Relaxed surfaces of Ba2Nb4O6N (I4/mmm)

Miller indices refer to the conventional cell with roughly a = 4.2 Å, c = 21.5 Å. A slab's termination, or an adsorbate's site, needn't be the most stable one. Unless it was free, the lattice is the bulk crystal's, which may come from another functional.

A (001) slab (2 Ba, 1 N, 4 Nb and 6 O atoms), relaxed in r2SCAN:
13
Lattice="4.1826 0 0 0 4.1826 0 0 0 24.0801" pbc="T T F"
O 0 0 7.939
Ba 2.091 2.091 8.076
O 2.091 0 9.877
O 0 2.091 9.877
Nb 0 0 9.964
Nb 2.091 0 12.04
Nb 0 2.091 12.04
N 2.091 2.091 12.04
Nb 0 0 14.117
O 2.091 0 14.203
O 0 2.091 14.203
Ba 2.091 2.091 16.004
O 0 0 16.141

A (001) slab with Ba2O2 beyond the crystal's formula (4 Ba, 1 N, 4 Nb and 8 O atoms), relaxed in r2SCAN:
17
Lattice="4.1826 0 0 0 4.1826 0 0 0 29.3758" pbc="T T F"
Ba 0.16 0.017 7.999
O 1.681 2.107 8.133
O 0.007 0.018 10.529
Ba 2.101 2.109 10.677
O 2.107 0.018 12.535
O 0.023 2.11 12.538
Nb 0.015 0.018 12.615
Nb 2.11 0.018 14.687
Nb 0.018 2.11 14.689
N 2.11 2.11 14.688
Nb 0.018 0.015 16.761
O 2.11 0.023 16.838
O 0.018 2.107 16.84
Ba 2.109 2.101 18.698
O 0.018 0.007 18.847
O 2.107 1.681 21.243
Ba 0.017 0.16 21.377
